Relaxed surfaces of YMoC2 (Pnma)

Miller indices refer to the conventional cell with roughly a = 5.7 Å, b = 3.4 Å, c = 10.8 Å. A slab's termination, or an adsorbate's site, needn't be the most stable one. Unless it was free, the lattice is the bulk crystal's, which may come from another functional.

A (101) slab (16 C, 8 Mo and 8 Y atoms), relaxed in RPBE:
32
Lattice="3.4194 0 0 0 12.2469 0 0 0 24.911" pbc="T T F"
Y 2.565 2.076 7.858
Y 0.855 8.954 8.269
C 2.565 10.87 8.507
C 2.565 7.462 8.768
C 2.565 4.042 9.009
Mo 0.855 11.772 9.184
C 0.855 1.511 9.278
Mo 2.565 5.853 9.98
C 2.565 8.159 10.014
Mo 0.855 3.589 10.08
Mo 2.565 10.11 10.934
C 0.855 5.496 11.082
C 0.855 11.426 11.154
Y 2.565 1.154 11.373
C 0.855 2.807 12.055
Y 0.855 7.68 12.089
Y 2.565 4.567 12.822
C 2.565 9.44 12.856
Y 0.855 11.093 13.538
C 2.565 0.821 13.757
C 2.565 6.751 13.829
Mo 0.855 2.137 13.977
Mo 2.565 8.658 14.831
C 0.855 4.088 14.897
Mo 0.855 6.393 14.931
C 2.565 10.736 15.633
Mo 2.565 0.475 15.727
C 0.855 8.205 15.902
C 0.855 4.784 16.143
C 0.855 1.376 16.404
Y 2.565 3.293 16.642
Y 0.855 10.171 17.053

A (101) slab with O added as an adsorbate (32 C, 16 Mo, 1 O and 16 Y atoms), relaxed in RPBE with the first 40 atoms held:
65
Lattice="6.8388 0 0 0 12.2469 0 0 0 24.911" pbc="T T F"
Y 2.565 2.076 6.608
Y 5.984 2.076 6.608
Y 0.855 8.954 7.019
Y 4.274 8.954 7.019
C 2.565 10.87 7.257
C 5.984 10.87 7.257
C 2.565 7.462 7.518
C 5.984 7.462 7.518
C 2.565 4.042 7.759
C 5.984 4.042 7.759
Mo 0.855 11.772 7.934
Mo 4.274 11.772 7.934
C 0.855 1.511 8.028
C 4.274 1.511 8.028
Mo 2.565 5.853 8.73
Mo 5.984 5.853 8.73
Mo 0.855 3.589 8.83
Mo 4.274 3.589 8.83
C 2.565 8.159 8.764
C 5.984 8.159 8.764
Mo 2.565 10.11 9.684
Mo 5.984 10.11 9.684
C 0.855 5.496 9.832
C 4.274 5.496 9.832
C 0.855 11.426 9.904
C 4.274 11.426 9.904
Y 2.565 1.154 10.123
Y 5.984 1.154 10.123
C 0.855 2.807 10.805
C 4.274 2.807 10.805
Y 0.855 7.68 10.839
Y 4.274 7.68 10.839
Y 2.565 4.567 11.572
Y 5.984 4.567 11.572
C 2.565 9.44 11.606
C 5.984 9.44 11.606
Y 0.855 11.093 12.288
Y 4.274 11.093 12.288
C 2.565 0.821 12.507
C 5.984 0.821 12.507
C 2.565 6.748 12.587
C 5.984 6.75 12.59
Mo 0.846 2.135 12.728
Mo 4.284 2.135 12.728
Mo 2.565 8.662 13.589
Mo 5.984 8.669 13.609
C 0.853 4.079 13.651
C 4.276 4.079 13.651
Mo 0.852 6.399 13.686
Mo 4.277 6.399 13.686
C 2.565 10.754 14.315
C 5.984 10.761 14.374
Mo 5.984 0.436 14.5
Mo 2.565 0.454 14.463
C 0.855 8.229 14.628
C 4.274 8.229 14.628
C 0.852 4.773 14.889
C 4.277 4.773 14.889
C 0.865 1.363 15.144
C 4.264 1.363 15.144
Y 2.565 3.282 15.393
Y 5.984 3.278 15.393
Y 0.977 10.182 15.972
Y 4.152 10.182 15.972
O 2.565 10.139 17.321
